Relaxed structures from a DFT study of the bcc W(110) / 7 atomic planes of N-terminated rock-salt TiN(111) / hcp Ru(0001) junction

They can include metastable forms and reference structures, such as a clean host or a free molecule. Learned potentials proposed many of the starting structures, and made any amorphous part.

The stack (N36Ru60Ti27W49), relaxed in r2SCAN under constraints:
172
Lattice="5.3319 0 0 -2.5465 13.7824 0 0 0 41" pbc="T T F"
W 3.872 0.689 6.5
W 0.951 2.067 6.5
W 3.362 3.446 6.5
W 0.442 4.824 6.5
W 2.853 6.202 6.5
W -0.068 7.58 6.5
W 2.344 8.959 6.5
W -0.577 10.337 6.5
W 1.834 11.715 6.5
W -1.086 13.093 6.5
W 0 0 8.709
W 2.411 1.378 8.709
W -0.509 2.756 8.709
W 1.902 4.135 8.709
W -1.019 5.513 8.709
W 1.393 6.891 8.709
W -1.528 8.269 8.709
W 0.883 9.648 8.709
W -2.037 11.026 8.709
W 0.374 12.404 8.709
W 3.846 0.708 10.916
W 0.93 2.077 10.922
W 3.354 3.447 10.927
W 0.448 4.816 10.923
W 2.874 6.189 10.915
W -0.041 7.568 10.914
W 2.365 8.954 10.921
W -0.566 10.338 10.918
W 1.834 11.726 10.922
W -1.108 13.114 10.918
W 5.241 0.013 13.13
W 2.335 1.393 13.149
W -0.959 5.531 13.146
W 1.482 6.886 13.116
W -1.427 8.253 13.102
W 0.963 9.639 13.118
W -2.034 11.029 13.134
W 0.295 12.421 13.091
W 4.778 2.774 13.158
W 1.912 4.157 13.158
W 0.789 2.033 15.348
W 3.572 0.499 15.354
W 3.355 3.539 15.363
W 0.588 5.022 15.374
W 3.169 6.533 15.372
W 0.505 8.039 15.384
W 3.205 9.555 15.407
W 0.605 11.149 15.409
W -1.858 12.779 15.47
N 1.656 12.583 16.547
N 1.658 0.451 16.557
N 4.268 2.001 16.604
N 1.563 3.51 16.625
N 4.167 5.032 16.634
N 1.459 6.517 16.642
N -1.194 8.001 16.641
N 1.492 9.525 16.62
N -1.114 11.028 16.592
Ti 5.091 0.393 17.799
Ti 2.499 11.101 17.833
Ti -0.148 12.632 17.797
Ti 2.417 1.919 17.852
Ti -0.24 3.473 17.867
Ti 2.432 4.996 17.886
Ti -0.241 6.519 17.893
Ti 2.427 8.043 17.859
Ti -0.205 9.554 17.855
N 3.303 0.389 18.983
N 0.646 1.932 18.999
N 3.31 3.456 19.016
N 0.646 4.987 19.032
N 3.306 6.521 19.038
N 0.653 8.043 19.032
N 3.34 9.576 19.014
N 0.7 11.109 18.997
N -1.929 12.641 18.983
Ti 1.51 0.395 20.219
Ti 4.209 1.934 20.222
Ti 1.542 3.463 20.245
Ti 4.202 4.977 20.248
Ti -1.127 8.052 20.249
Ti 1.561 9.577 20.237
Ti -1.078 11.12 20.231
Ti 1.616 12.655 20.218
Ti 1.529 6.514 20.25
N 5.059 0.387 21.412
N 2.422 1.923 21.417
N -0.241 3.441 21.435
N 2.415 4.986 21.448
N 2.445 8.043 21.445
N -0.217 9.584 21.437
N 2.483 11.124 21.421
N -0.163 12.638 21.411
N -0.227 6.528 21.453
Ti 3.277 0.387 22.663
Ti 0.611 1.921 22.686
Ti 3.287 3.445 22.694
Ti 0.642 4.976 22.7
Ti 3.327 6.52 22.694
Ti 0.673 8.063 22.702
Ti 3.36 9.589 22.692
Ti 0.703 11.126 22.675
Ti -1.954 12.648 22.685
N 1.511 0.387 23.522
N 4.201 4.973 23.529
N 1.579 9.589 23.526
N 1.526 3.442 23.79
N -1.11 8.05 23.793
N 1.607 12.644 23.781
N 4.18 1.915 23.874
N 1.55 6.513 23.889
N -1.073 11.116 23.873
Ru 4.163 0.375 25.377
Ru 0.197 2.687 25.39
Ru 2.847 2.687 25.388
Ru 1.537 4.97 25.386
Ru 0.216 7.281 25.384
Ru 2.901 7.282 25.387
Ru -1.088 9.567 25.383
Ru 0.278 11.876 25.39
Ru 2.924 11.878 25.382
Ru 1.5 0.385 25.485
Ru 4.203 4.979 25.491
Ru 1.578 9.575 25.488
Ru 1.506 1.936 27.525
Ru 4.183 1.92 27.526
Ru 0.224 4.215 27.525
Ru 2.854 4.197 27.526
Ru -1.12 6.532 27.526
Ru 1.556 6.514 27.526
Ru 0.228 8.792 27.524
Ru 2.93 8.811 27.525
Ru -1.069 11.109 27.523
Ru 1.587 11.125 27.524
Ru -2.399 13.387 27.522
Ru 0.303 13.405 27.523
Ru 1.501 0.386 29.705
Ru 4.168 0.387 29.683
Ru 0.188 2.686 29.684
Ru 2.852 2.681 29.684
Ru 1.542 4.982 29.684
Ru 4.207 4.981 29.706
Ru 0.226 7.275 29.684
Ru 2.893 7.28 29.684
Ru -1.085 9.576 29.682
Ru 1.581 9.575 29.705
Ru 0.268 11.875 29.683
Ru 2.932 11.87 29.682
Ru 1.515 1.918 31.833
Ru 4.181 1.918 31.833
Ru 0.202 4.215 31.833
Ru 2.867 4.215 31.833
Ru -1.112 6.512 31.833
Ru 1.554 6.512 31.833
Ru 0.241 8.809 31.833
Ru 2.907 8.809 31.833
Ru -1.072 11.106 31.833
Ru 1.594 11.106 31.833
Ru -2.385 13.403 31.833
Ru 0.281 13.403 31.833
Ru 1.498 0.385 33.984
Ru 4.164 0.385 33.984
Ru 0.185 2.682 33.984
Ru 2.851 2.682 33.984
Ru 1.538 4.979 33.984
Ru 4.204 4.979 33.984
Ru 0.224 7.276 33.984
Ru 2.89 7.276 33.984
Ru -1.089 9.573 33.984
Ru 1.577 9.573 33.984
Ru 0.264 11.87 33.984
Ru 2.93 11.87 33.984

The stack (N36Ru60Ti27W50), relaxed in r2SCAN under constraints:
173
Lattice="5.3319 0 0 -2.5465 13.7824 0 0 0 41" pbc="T T F"
W 3.872 0.689 6.5
W 0.951 2.067 6.5
W 3.362 3.446 6.5
W 0.442 4.824 6.5
W 2.853 6.202 6.5
W -0.068 7.58 6.5
W 2.344 8.959 6.5
W -0.577 10.337 6.5
W 1.834 11.715 6.5
W -1.086 13.093 6.5
W 0 0 8.709
W 2.411 1.378 8.709
W -0.509 2.756 8.709
W 1.902 4.135 8.709
W -1.019 5.513 8.709
W 1.393 6.891 8.709
W -1.528 8.269 8.709
W 0.883 9.648 8.709
W -2.037 11.026 8.709
W 0.374 12.404 8.709
W 3.884 0.693 10.91
W 0.97 2.074 10.914
W 3.386 3.454 10.925
W 0.458 4.829 10.93
W 2.848 6.204 10.939
W -0.087 7.574 10.941
W 2.327 8.946 10.933
W -0.587 10.325 10.92
W 1.831 11.706 10.909
W -1.081 13.093 10.904
W 0.001 0.002 13.088
W 2.438 1.367 13.123
W -0.475 2.728 13.134
W 3.277 11.016 13.102
W 0.366 12.393 13.084
W 1.927 4.095 13.155
W 4.313 5.503 13.171
W 1.369 6.918 13.178
W 3.769 8.303 13.186
W 0.846 9.655 13.153
W 0.488 4.802 15.286
W 2.872 6.147 15.284
W 1.838 11.687 15.283
W -1.098 13.064 15.251
W 3.889 0.596 15.352
W 1.022 1.996 15.374
W 3.478 3.385 15.372
W -0.134 7.542 15.396
W 2.205 8.951 15.431
W -0.651 10.386 15.437
N 0.545 12.825 16.603
N 0.293 0.459 16.676
N 2.825 1.893 16.726
N 2.896 10.567 16.7
N 0.099 3.326 16.754
N 3.055 7.654 16.803
N 0.337 9.108 16.757
N 2.9 4.743 16.898
N 0.304 6.195 16.909
Ti -1.377 12.321 17.849
Ti 1.174 10.822 17.903
Ti -1.478 9.266 18.002
Ti 3.812 0.19 18.098
Ti 1.146 1.719 18.122
Ti 3.782 3.281 18.122
Ti 1.138 4.771 18.094
Ti 3.814 6.231 18.069
Ti 1.154 7.735 18.059
N 2.01 0.131 19.148
N -0.558 10.831 19.114
N 2.144 12.379 19.088
N 4.696 1.7 19.224
N -0.592 7.772 19.227
N 2.082 9.296 19.162
N 2.02 3.22 19.263
N -0.626 4.734 19.283
N 2.066 6.252 19.263
Ti 3.008 10.859 20.325
Ti 0.32 12.372 20.334
Ti 0.269 0.136 20.375
Ti 2.944 1.683 20.42
Ti 0.257 3.183 20.437
Ti 0.292 6.254 20.435
Ti 2.993 7.764 20.433
Ti 0.332 9.33 20.377
Ti 2.913 4.726 20.456
N 3.8 0.115 21.58
N 1.125 1.654 21.622
N 3.822 6.271 21.647
N 1.198 7.817 21.616
N -1.458 9.329 21.577
N 1.215 10.864 21.563
N -1.428 12.38 21.558
N 3.818 3.203 21.654
N 1.164 4.72 21.659
Ti 2 0.119 22.827
Ti -0.569 10.865 22.819
Ti 2.114 12.382 22.809
Ti 4.689 1.652 22.893
Ti 2.04 3.196 22.909
Ti -0.621 4.747 22.887
Ti 2.062 6.29 22.918
Ti -0.594 7.833 22.879
Ti 2.078 9.348 22.855
N 2.912 1.629 23.7
N 0.279 6.278 23.711
N 3.006 10.864 23.686
N 0.314 9.343 23.949
N 0.24 0.112 23.952
N 2.934 4.73 23.983
N 0.351 12.381 24.029
N 0.261 3.189 24.07
N 2.976 7.815 24.055
Ru 0.335 10.846 25.545
Ru 1.705 13.151 25.545
Ru 0.256 1.652 25.563
Ru 1.615 3.967 25.568
Ru 4.264 3.964 25.565
Ru 2.964 6.254 25.575
Ru -1.005 8.562 25.572
Ru 1.639 8.564 25.556
Ru -0.978 13.154 25.551
Ru 2.92 1.661 25.662
Ru 0.294 6.26 25.671
Ru 3.003 10.851 25.654
Ru 1.574 0.88 27.698
Ru 4.274 0.897 27.696
Ru 0.273 3.195 27.703
Ru 2.929 3.215 27.703
Ru 1.648 5.496 27.707
Ru 4.28 5.475 27.707
Ru 0.305 7.812 27.703
Ru 2.979 7.795 27.698
Ru -0.978 10.094 27.697
Ru 1.65 10.074 27.691
Ru 0.355 12.386 27.697
Ru 3.011 12.404 27.691
Ru 0.26 1.664 29.858
Ru 2.926 1.664 29.881
Ru 1.612 3.963 29.861
Ru 4.277 3.958 29.862
Ru 0.3 6.26 29.881
Ru 2.966 6.261 29.86
Ru -1.014 8.561 29.859
Ru 1.651 8.556 29.858
Ru 0.341 10.855 29.857
Ru 3.006 10.854 29.879
Ru -0.976 13.146 29.857
Ru 1.693 13.151 29.857
Ru 1.587 0.899 32.008
Ru 4.253 0.899 32.008
Ru 0.274 3.196 32.008
Ru 2.94 3.196 32.008
Ru 1.627 5.493 32.008
Ru 4.293 5.493 32.008
Ru 0.314 7.79 32.008
Ru 2.98 7.79 32.008
Ru -0.999 10.087 32.008
Ru 1.667 10.087 32.008
Ru 0.354 12.384 32.008
Ru 3.02 12.384 32.008
Ru 0.257 1.663 34.159
Ru 2.923 1.663 34.159
Ru 1.61 3.96 34.159
Ru 4.276 3.96 34.159
Ru 0.297 6.257 34.159
Ru 2.963 6.257 34.159
Ru -1.016 8.554 34.159
Ru 1.65 8.554 34.159
Ru 0.337 10.851 34.159
Ru 3.003 10.851 34.159
Ru -0.976 13.148 34.159
Ru 1.69 13.148 34.159

The stack (N36Ru60Ti27W50), relaxed in r2SCAN under constraints:
173
Lattice="5.3319 0 0 -2.5465 13.7824 0 0 0 41" pbc="T T F"
W 3.872 0.689 6.5
W 0.951 2.067 6.5
W 3.362 3.446 6.5
W 0.442 4.824 6.5
W 2.853 6.202 6.5
W -0.068 7.58 6.5
W 2.344 8.959 6.5
W -0.577 10.337 6.5
W 1.834 11.715 6.5
W -1.086 13.093 6.5
W 0 0 8.709
W 2.411 1.378 8.709
W -0.509 2.756 8.709
W 1.902 4.135 8.709
W -1.019 5.513 8.709
W 1.393 6.891 8.709
W -1.528 8.269 8.709
W 0.883 9.648 8.709
W -2.037 11.026 8.709
W 0.374 12.404 8.709
W 3.875 0.687 10.94
W 0.933 2.062 10.93
W 3.338 3.436 10.925
W 0.421 4.816 10.915
W 2.84 6.197 10.91
W -0.073 7.579 10.904
W 2.346 8.966 10.908
W -0.567 10.348 10.919
W 1.851 11.727 10.933
W -1.068 13.1 10.941
W 1.866 4.162 13.136
W 4.286 5.522 13.124
W 1.391 6.888 13.089
W -1.519 8.279 13.084
W 0.902 9.656 13.101
W 2.408 1.389 13.172
W 4.795 2.795 13.155
W -2 11.016 13.153
W 0.408 12.368 13.188
W -2.525 13.755 13.178
W 3.851 0.741 15.283
W 0.899 2.09 15.293
W -0.056 7.61 15.251
W 2.342 8.987 15.282
W 3.245 3.508 15.375
W 0.372 4.896 15.376
W 2.836 6.296 15.353
W -0.502 10.289 15.435
W 1.972 11.724 15.431
W -1.03 13.133 15.391
N 3.635 7.852 16.604
N 3.901 5 16.73
N 1.101 6.434 16.677
N 1.288 10.106 16.701
N 1.3 3.567 16.755
N -1.481 11.565 16.759
N 1.135 13.02 16.809
N 1.101 0.697 16.912
N 3.838 2.148 16.895
Ti 0.232 8.351 17.849
Ti 3.012 9.848 17.901
Ti 0.334 11.41 18.003
Ti 2.921 0.66 18.07
Ti 0.265 2.121 18.1
Ti 2.952 3.611 18.125
Ti 0.255 5.17 18.122
Ti 2.925 6.697 18.099
Ti -2.3 12.937 18.06
N -0.608 6.76 19.149
N 2.042 8.294 19.088
N -0.588 9.843 19.114
N 2.037 5.192 19.226
N 2.105 11.378 19.163
N -0.555 12.901 19.229
N 4.668 0.639 19.265
N 2.028 2.158 19.284
N -0.62 3.671 19.265
Ti -1.467 8.3 20.337
Ti 1.179 9.817 20.325
Ti 1.112 0.638 20.436
Ti 1.143 3.706 20.44
Ti 3.792 5.21 20.422
Ti 1.13 6.759 20.374
Ti -1.482 11.343 20.374
Ti 1.193 12.908 20.436
Ti 3.817 2.168 20.455
N 2.909 0.625 21.647
N 0.276 5.242 21.623
N 2.931 6.778 21.581
N 0.281 8.296 21.559
N 2.97 9.81 21.562
N 0.31 11.347 21.578
N -2.344 12.857 21.617
N 0.234 2.171 21.662
N 2.915 3.688 21.655
Ti -0.607 6.777 22.829
Ti 2.083 8.3 22.812
Ti -0.572 9.806 22.813
Ti 4.669 0.6 22.912
Ti 2.013 2.149 22.891
Ti -0.636 3.701 22.915
Ti 2.04 5.236 22.89
Ti 2.106 11.334 22.862
Ti -0.551 12.841 22.884
N 1.12 0.616 23.713
N 3.821 5.265 23.7
N 1.181 9.814 23.687
N -1.496 8.298 23.941
N 1.141 3.706 23.978
N 1.16 6.776 24.044
N -1.462 11.339 24.036
N 1.211 12.856 23.967
N 3.797 2.162 24.076
Ru 2.511 7.539 25.547
Ru -1.477 9.808 25.545
Ru 3.774 0.625 25.576
Ru -0.194 2.936 25.572
Ru 2.458 2.939 25.566
Ru 1.148 5.225 25.562
Ru -0.177 7.53 25.553
Ru -0.122 12.122 25.573
Ru 2.535 12.12 25.56
Ru 1.109 0.632 25.672
Ru 3.813 5.231 25.663
Ru 1.186 9.824 25.654
Ru 1.139 2.187 27.708
Ru 3.794 2.168 27.704
Ru -0.176 4.449 27.704
Ru 2.455 4.465 27.702
Ru 1.166 6.766 27.696
Ru 3.84 6.781 27.695
Ru 2.53 9.043 27.691
Ru -0.17 9.056 27.691
Ru -1.46 11.353 27.701
Ru 1.218 11.372 27.701
Ru -0.098 13.633 27.708
Ru 2.536 13.648 27.705
Ru 1.112 0.635 29.882
Ru 3.774 0.635 29.864
Ru -0.2 2.932 29.862
Ru 2.466 2.934 29.861
Ru 1.148 5.231 29.86
Ru 3.817 5.231 29.882
Ru -0.161 7.527 29.857
Ru 2.505 7.526 29.857
Ru -1.478 9.821 29.858
Ru 1.191 9.823 29.88
Ru -0.12 12.117 29.861
Ru 2.545 12.119 29.861
Ru 1.125 2.167 32.01
Ru 3.791 2.167 32.01
Ru -0.188 4.464 32.01
Ru 2.478 4.464 32.01
Ru 1.165 6.761 32.01
Ru 3.831 6.761 32.01
Ru -0.148 9.058 32.01
Ru 2.518 9.058 32.01
Ru -1.461 11.355 32.01
Ru 1.205 11.355 32.01
Ru -0.108 13.652 32.01
Ru 2.558 13.652 32.01
Ru 1.108 0.633 34.16
Ru 3.774 0.633 34.16
Ru -0.205 2.93 34.16
Ru 2.461 2.93 34.16
Ru 1.148 5.227 34.16
Ru 3.814 5.227 34.16
Ru -0.165 7.524 34.16
Ru 2.501 7.524 34.16
Ru -1.478 9.821 34.16
Ru 1.188 9.821 34.16
Ru -0.125 12.118 34.16
Ru 2.541 12.118 34.16

The stack (N36Ru59Ti27W49), relaxed in r2SCAN under constraints:
171
Lattice="5.3319 0 0 -2.5465 13.7824 0 0 0 41" pbc="T T F"
W 3.872 0.689 6.5
W 0.951 2.067 6.5
W 3.362 3.446 6.5
W 0.442 4.824 6.5
W 2.853 6.202 6.5
W -0.068 7.58 6.5
W 2.344 8.959 6.5
W -0.577 10.337 6.5
W 1.834 11.715 6.5
W -1.086 13.093 6.5
W 0 0 8.709
W 2.411 1.378 8.709
W -0.509 2.756 8.709
W 1.902 4.135 8.709
W -1.019 5.513 8.709
W 1.393 6.891 8.709
W -1.528 8.269 8.709
W 0.883 9.648 8.709
W -2.037 11.026 8.709
W 0.374 12.404 8.709
W 3.845 0.709 10.915
W 0.929 2.077 10.922
W 3.353 3.447 10.928
W 0.447 4.815 10.925
W 2.874 6.188 10.916
W -0.04 7.566 10.914
W 2.366 8.953 10.92
W -0.566 10.337 10.917
W 1.834 11.725 10.921
W -1.108 13.113 10.918
W 5.241 0.014 13.126
W 2.332 1.393 13.148
W -0.961 5.532 13.15
W 1.481 6.888 13.119
W -1.426 8.253 13.101
W 0.967 9.636 13.112
W -2.027 11.028 13.136
W 0.297 12.42 13.09
W 4.774 2.774 13.159
W 1.908 4.157 13.16
W 0.784 2.023 15.345
W 3.555 0.489 15.362
W 3.344 3.532 15.364
W 0.578 5.01 15.379
W 3.154 6.518 15.372
W 0.482 8.024 15.381
W 3.186 9.542 15.405
W 0.576 11.12 15.397
W -1.897 12.774 15.468
N 1.627 12.559 16.542
N 1.638 0.439 16.554
N 4.253 1.996 16.603
N 1.55 3.5 16.629
N 4.147 5.021 16.641
N 1.444 6.508 16.645
N -1.219 7.984 16.643
N 1.472 9.509 16.617
N -1.137 11.022 16.589
Ti 5.066 0.382 17.795
Ti -0.232 9.537 17.844
Ti 2.481 11.082 17.829
Ti -0.162 12.626 17.794
Ti 2.4 1.914 17.856
Ti -0.258 3.466 17.876
Ti 2.402 4.981 17.909
Ti -0.258 6.499 17.899
Ti 2.404 8.034 17.87
N 3.283 0.375 18.977
N 0.626 1.923 19.006
N 3.29 3.448 19.032
N 0.628 4.977 19.045
N 0.635 8.025 19.035
N 3.319 9.564 19.009
N 0.678 11.094 18.99
N -1.95 12.632 18.977
N 3.289 6.505 19.052
Ti 1.502 0.379 20.212
Ti 4.176 1.907 20.218
Ti -1.138 8.06 20.238
Ti 1.547 9.562 20.23
Ti -1.109 11.099 20.214
Ti 1.595 12.654 20.212
Ti 1.513 3.476 20.27
Ti 4.225 4.958 20.263
Ti 1.492 6.489 20.274
N 5.038 0.371 21.406
N 2.405 1.905 21.412
N 2.43 8.041 21.43
N -0.238 9.579 21.425
N 2.468 11.112 21.408
N -0.181 12.626 21.4
N -0.263 3.431 21.452
N 2.379 4.975 21.476
N -0.239 6.513 21.472
Ti 0.69 11.114 22.648
Ti 3.277 0.379 22.688
Ti 0.611 1.91 22.668
Ti 3.263 3.451 22.695
Ti 3.284 6.495 22.673
Ti 0.659 8.048 22.727
Ti 3.348 9.571 22.677
Ti -1.97 12.632 22.672
Ti 0.664 4.981 22.917
N 1.499 0.367 23.51
N 1.574 9.583 23.514
N 4.157 4.971 23.583
N 1.522 3.396 23.794
N 1.559 6.542 23.84
N -1.131 8.031 23.777
N 1.6 12.622 23.762
N 4.167 1.92 23.859
N -1.076 11.09 23.874
Ru 0.226 2.709 25.342
Ru 4.173 0.419 25.387
Ru 2.82 2.7 25.362
Ru 0.266 7.198 25.374
Ru 2.905 7.227 25.379
Ru -1.078 9.469 25.354
Ru 0.289 11.854 25.361
Ru 2.928 11.857 25.358
Ru 1.504 0.365 25.466
Ru 4.218 4.933 25.533
Ru 1.586 9.545 25.472
Ru 1.511 1.926 27.491
Ru 4.192 1.903 27.518
Ru 0.257 4.2 27.526
Ru 2.831 4.188 27.501
Ru -1.109 6.501 27.508
Ru 1.571 6.46 27.51
Ru 0.242 8.761 27.504
Ru 2.938 8.784 27.502
Ru -1.061 11.076 27.502
Ru 1.595 11.102 27.498
Ru -2.391 13.363 27.504
Ru 0.309 13.38 27.503
Ru 1.51 0.363 29.683
Ru 4.176 0.36 29.658
Ru 0.196 2.66 29.664
Ru 2.86 2.657 29.662
Ru 1.553 4.956 29.651
Ru 4.215 4.957 29.681
Ru 0.235 7.248 29.658
Ru 2.902 7.254 29.66
Ru -1.077 9.546 29.661
Ru 1.589 9.547 29.681
Ru 0.274 11.847 29.659
Ru 2.94 11.842 29.66
Ru 1.523 1.892 31.81
Ru 4.189 1.892 31.81
Ru 0.209 4.189 31.81
Ru 2.875 4.189 31.81
Ru -1.104 6.486 31.81
Ru 1.562 6.486 31.81
Ru 0.249 8.783 31.81
Ru 2.915 8.783 31.81
Ru -1.064 11.081 31.81
Ru 1.602 11.081 31.81
Ru -2.377 13.378 31.81
Ru 0.289 13.378 31.81
Ru 1.506 0.359 33.96
Ru 4.172 0.359 33.96
Ru 0.193 2.656 33.96
Ru 2.859 2.656 33.96
Ru 1.546 4.953 33.96
Ru 4.211 4.953 33.96
Ru 0.232 7.25 33.96
Ru 2.898 7.25 33.96
Ru -1.081 9.547 33.96
Ru 1.585 9.547 33.96
Ru 0.272 11.844 33.96
Ru 2.938 11.844 33.96

The stack (N36Ru60Ti27W49), relaxed in r2SCAN under constraints:
172
Lattice="5.3319 0 0 -2.5465 13.7824 0 0 0 41" pbc="T T F"
W 3.872 0.689 6.5
W 0.951 2.067 6.5
W 3.362 3.446 6.5
W 0.442 4.824 6.5
W 2.853 6.202 6.5
W -0.068 7.58 6.5
W 2.344 8.959 6.5
W -0.577 10.337 6.5
W 1.834 11.715 6.5
W -1.086 13.093 6.5
W 0 0 8.709
W 2.411 1.378 8.709
W -0.509 2.756 8.709
W 1.902 4.135 8.709
W -1.019 5.513 8.709
W 1.393 6.891 8.709
W -1.528 8.269 8.709
W 0.883 9.648 8.709
W -2.037 11.026 8.709
W 0.374 12.404 8.709
W 3.893 0.668 10.919
W 0.956 2.058 10.917
W 3.356 3.446 10.91
W 0.425 4.828 10.916
W 2.827 6.215 10.915
W -0.089 7.596 10.918
W 2.336 8.968 10.928
W -0.57 10.335 10.933
W 1.854 11.704 10.928
W -1.061 13.072 10.919
W 2.479 1.366 13.081
W -0.509 2.761 13.115
W 1.835 4.147 13.118
W 4.222 5.531 13.094
W 1.303 6.889 13.116
W -2.452 13.776 13.121
W 3.736 8.247 13.152
W 0.862 9.623 13.168
W -2.002 11.01 13.17
W 0.45 12.395 13.153
W 4.562 1.027 15.412
W 2.082 2.619 15.415
W -0.473 4.209 15.407
W 2.257 5.747 15.391
W -0.405 7.257 15.38
W 2.185 8.761 15.382
W -0.581 10.249 15.374
W 1.973 11.754 15.359
W -0.78 13.288 15.354
N 1.05 1.145 16.615
N 1.126 13.349 16.63
N 3.821 2.729 16.656
N 1.248 4.257 16.68
N 3.972 5.763 16.689
N 1.316 7.258 16.69
N -1.391 8.764 16.691
N 1.207 10.282 16.687
N -1.513 11.807 16.663
Ti 4.701 1.151 18.073
Ti 2.066 2.693 18.082
Ti -0.573 4.217 18.088
Ti 2.11 5.732 18.092
Ti -0.555 7.244 18.093
Ti 2.111 8.764 18.092
Ti -0.558 10.29 18.087
Ti 2.104 11.819 18.076
Ti -0.545 13.37 18.059
N 2.917 1.129 19.166
N 0.283 2.666 19.183
N 2.975 4.195 19.198
N 0.329 5.727 19.208
N 3.001 7.256 19.21
N 0.336 8.78 19.204
N 3.001 10.311 19.196
N 0.332 11.846 19.182
N -2.322 13.377 19.167
Ti 1.145 1.125 20.374
Ti 3.837 2.659 20.385
Ti 1.19 4.189 20.395
Ti 3.872 5.722 20.395
Ti 1.218 7.254 20.399
Ti -1.444 8.784 20.399
Ti 1.225 10.316 20.386
Ti -1.435 11.851 20.376
Ti 1.243 13.376 20.372
N 4.692 1.126 21.604
N 2.062 2.666 21.608
N -0.586 4.178 21.612
N 2.08 5.721 21.618
N -0.557 7.266 21.62
N 2.115 8.778 21.616
N -0.561 10.323 21.612
N 2.13 11.862 21.605
N -0.523 13.372 21.598
Ti 2.926 1.137 22.86
Ti 0.276 2.672 22.876
Ti 2.953 4.198 22.878
Ti 0.307 5.73 22.876
Ti 2.983 7.269 22.884
Ti 0.325 8.797 22.886
Ti 3.007 10.33 22.875
Ti 0.348 11.865 22.862
Ti -2.31 13.394 22.863
N 1.155 1.124 23.692
N 3.865 5.719 23.698
N 1.231 10.325 23.694
N 1.252 13.38 23.948
N 3.833 2.657 24.036
N 1.18 4.188 23.954
N 1.21 7.254 24.041
N -1.45 8.789 23.954
N -1.422 11.851 24.036
Ru 3.818 1.116 25.554
Ru -0.155 3.423 25.567
Ru 2.501 3.422 25.56
Ru 1.194 5.711 25.561
Ru -0.125 8.015 25.564
Ru 2.551 8.018 25.568
Ru -1.433 10.307 25.558
Ru -0.074 12.612 25.562
Ru 2.58 12.611 25.556
Ru 1.151 1.124 25.659
Ru 3.859 5.718 25.664
Ru 1.231 10.312 25.661
Ru 5.135 0.34 27.695
Ru 2.505 0.362 27.696
Ru 1.159 2.674 27.698
Ru 3.837 2.657 27.694
Ru 2.51 4.934 27.698
Ru -0.121 4.956 27.7
Ru 1.21 7.252 27.695
Ru 3.864 7.269 27.7
Ru -0.117 9.529 27.698
Ru 2.585 9.551 27.699
Ru -1.416 11.847 27.693
Ru 1.239 11.863 27.696
Ru 1.155 1.125 29.875
Ru 3.821 1.126 29.856
Ru -0.158 3.425 29.858
Ru 2.505 3.42 29.857
Ru 1.196 5.72 29.857
Ru 3.861 5.72 29.876
Ru -0.121 8.015 29.858
Ru 2.548 8.02 29.858
Ru -1.431 10.315 29.857
Ru 1.235 10.314 29.875
Ru -0.078 12.614 29.857
Ru 2.585 12.609 29.856
Ru 2.481 0.361 32.006
Ru 5.147 0.361 32.006
Ru 1.168 2.658 32.006
Ru 3.834 2.658 32.006
Ru -0.145 4.955 32.006
Ru 2.521 4.955 32.006
Ru 1.208 7.252 32.006
Ru 3.874 7.252 32.006
Ru -0.105 9.549 32.006
Ru 2.561 9.549 32.006
Ru -1.418 11.846 32.006
Ru 1.248 11.846 32.006
Ru 1.151 1.125 34.157
Ru 3.817 1.125 34.157
Ru -0.162 3.422 34.157
Ru 2.504 3.422 34.157
Ru 1.191 5.719 34.157
Ru 3.857 5.719 34.157
Ru -0.122 8.016 34.157
Ru 2.544 8.016 34.157
Ru -1.435 10.313 34.157
Ru 1.231 10.313 34.157
Ru -0.082 12.61 34.157
Ru 2.584 12.61 34.157
